Relaxed structures: Pnma HfSi(110) on Pnnm CuSe2(010)

1 cell of HfSi(110) on 2 of CuSe2(010), with [001] along [100]; the film is strained by −4.1% and −4.4% in the plane and +2.4% along its normal. The learned potential PET-MAD placed the film on the substrate, for up to three pairs of terminations. DFT then relaxed up to 6 Å on each side of the interface, with the rest of the substrate held and the rest of the film rigid, and the same atoms of each slab alone.

The interface (8 Cu, 14 Hf, 16 Se and 14 Si atoms), relaxed in r2SCAN+rVV10:
52
Lattice="0 5.006 0 -7.4743 0 0 0 0 38.4" pbc="T T F"
Se -3.746 3.913 7.463
Se -0.009 3.913 7.463
Cu -5.614 2.552 8.375
Cu -1.877 2.552 8.375
Se -3.743 0.889 8.736
Se -0.006 0.889 8.736
Se -5.611 3.469 10.656
Se -1.874 3.469 10.656
Cu -3.744 0.02 11.287
Cu -0.006 0.02 11.287
Se -5.609 1.563 12.018
Se -1.872 1.563 12.018
Se -7.419 4.108 13.715
Se -3.792 4.073 13.738
Cu -5.592 2.495 14.367
Cu -1.897 2.562 14.42
Se -7.45 1.025 15.091
Se -3.756 0.968 15.142
Cu -7.453 4.449 16.84
Se -1.873 3.117 16.853
Cu -3.559 4.69 17.104
Se -5.473 3.33 17.298
Se -0.138 0.98 18.723
Se -3.438 1.141 19.084
Hf -5.683 2.406 19.706
Si -4.839 4.839 20.424
Si -0.77 2.519 20.585
Hf -7.41 4.975 21.162
Hf -2.835 1.28 21.694
Si -2.099 3.824 22.028
Si -5.351 1.334 22.276
Hf -4.545 3.772 22.868
Hf -7.461 2.482 23.306
Si -6.68 4.957 23.762
Si -2.465 2.473 24.063
Hf -1.707 5.001 24.515
Hf -4.611 1.283 24.966
Si -3.838 3.843 25.471
Si -7.103 1.319 25.738
Hf -6.351 3.777 26.179
Hf -1.766 2.501 26.691
Si -1.011 4.972 27.13
Si -4.26 2.45 27.379
Hf -3.493 0.003 27.887
Hf -6.377 1.249 28.34
Si -5.621 3.784 28.776
Si -1.358 1.293 29.217
Hf -0.624 3.766 29.485
Hf -3.544 2.508 29.95
Si -2.696 4.961 30.655
Si -6.092 2.525 30.845
Hf -5.259 0.028 31.02

The strained slab of Pnma HfSi(110) alone (14 Hf and 14 Si atoms), relaxed in r2SCAN+rVV10:
28
Lattice="0 5.006 0 -7.4743 0 0 0 0 24" pbc="T T F"
Hf -5.643 2.531 6.553
Si -4.807 0.024 6.715
Si -0.711 2.435 6.92
Hf -7.344 0.012 7.628
Hf -2.81 1.268 8.074
Si -2.06 3.808 8.359
Si -5.286 1.299 8.805
Hf -4.528 3.773 9.233
Hf -7.43 2.505 9.709
Si -6.658 4.966 10.197
Si -2.44 2.482 10.45
Hf -1.681 0.005 10.907
Hf -4.582 1.304 11.396
Si -3.815 3.857 11.864
Si -7.079 1.336 12.145
Hf -6.327 3.794 12.586
Hf -1.741 2.518 13.099
Si -0.987 4.989 13.537
Si -4.235 2.467 13.787
Hf -3.468 0.02 14.294
Hf -6.353 1.266 14.747
Si -5.597 3.802 15.183
Si -1.333 1.31 15.625
Hf -0.6 3.784 15.892
Hf -3.52 2.525 16.357
Si -2.672 4.978 17.062
Si -6.067 2.542 17.252
Hf -5.234 0.046 17.427

The interface (8 Cu, 14 Hf, 16 Se and 14 Si atoms), relaxed in r2SCAN+rVV10:
52
Lattice="0 5.006 0 -7.4743 0 0 0 0 38.4" pbc="T T F"
Se -3.746 3.913 7.395
Se -0.009 3.913 7.395
Cu -5.614 2.552 8.307
Cu -1.877 2.552 8.307
Se -3.743 0.889 8.669
Se -0.006 0.889 8.669
Se -5.611 3.469 10.588
Se -1.874 3.469 10.588
Cu -3.744 0.02 11.22
Cu -0.006 0.02 11.22
Se -5.609 1.563 11.95
Se -1.872 1.563 11.95
Se -3.692 4.085 13.702
Se -0.071 4.112 13.709
Cu -1.837 2.498 14.226
Cu -5.644 2.545 14.32
Se -3.666 1.033 15.008
Se -0.077 0.969 15.18
Se -5.724 3.562 16.636
Cu -3.82 0.048 17.183
Cu -0.227 4.665 17.282
Se -2.193 3.409 17.559
Se -5.109 1.763 18.112
Se -0.484 1.209 19.105
Si -3.72 4.422 19.487
Hf -2.945 1.927 19.788
Hf -6.028 3.096 20.272
Si -5.214 0.628 20.865
Si -1.026 3.282 21.193
Hf -0.24 0.686 21.669
Hf -3.162 4.385 22.155
Si -2.389 1.847 22.539
Si -5.678 4.289 22.82
Hf -4.887 1.854 23.308
Hf -0.325 3.14 23.822
Si -7.018 0.677 24.281
Si -2.829 3.202 24.56
Hf -2.06 0.659 24.997
Hf -4.967 4.366 25.509
Si -4.205 1.811 25.955
Si -0.005 4.305 26.215
Hf -6.707 1.856 26.695
Hf -2.13 3.128 27.209
Si -1.362 0.657 27.626
Si -4.631 3.161 27.893
Hf -3.851 0.611 28.364
Hf -6.742 4.357 28.78
Si -5.964 1.807 29.42
Si -1.694 4.378 29.772
Hf -1.005 1.898 29.945
Hf -3.893 3.166 30.427
Si -3.171 0.663 31.092

The strained slab of Pnma HfSi(110) alone (14 Hf and 14 Si atoms), relaxed in r2SCAN+rVV10:
28
Lattice="0 5.006 0 -7.4743 0 0 0 0 25.6" pbc="T T F"
Si -3.825 4.451 6.968
Hf -3.107 1.954 7.625
Hf -5.973 3.219 8.091
Si -5.31 0.75 8.249
Si -1.011 3.313 8.619
Hf -0.236 0.76 9.27
Hf -3.149 4.485 9.669
Si -2.364 1.93 10.144
Si -5.635 4.436 10.412
Hf -4.865 1.959 10.85
Hf -0.293 3.243 11.342
Si -6.99 0.789 11.839
Si -2.794 3.295 12.09
Hf -2.027 0.743 12.536
Hf -4.932 4.45 13.05
Si -4.17 1.895 13.496
Si -7.445 4.389 13.756
Hf -6.672 1.94 14.236
Hf -2.095 3.212 14.75
Si -1.327 0.741 15.167
Si -4.596 3.245 15.434
Hf -3.817 0.695 15.905
Hf -6.707 4.441 16.321
Si -5.929 1.891 16.961
Si -1.659 4.462 17.313
Hf -0.97 1.982 17.487
Hf -3.858 3.25 17.968
Si -3.137 0.747 18.633
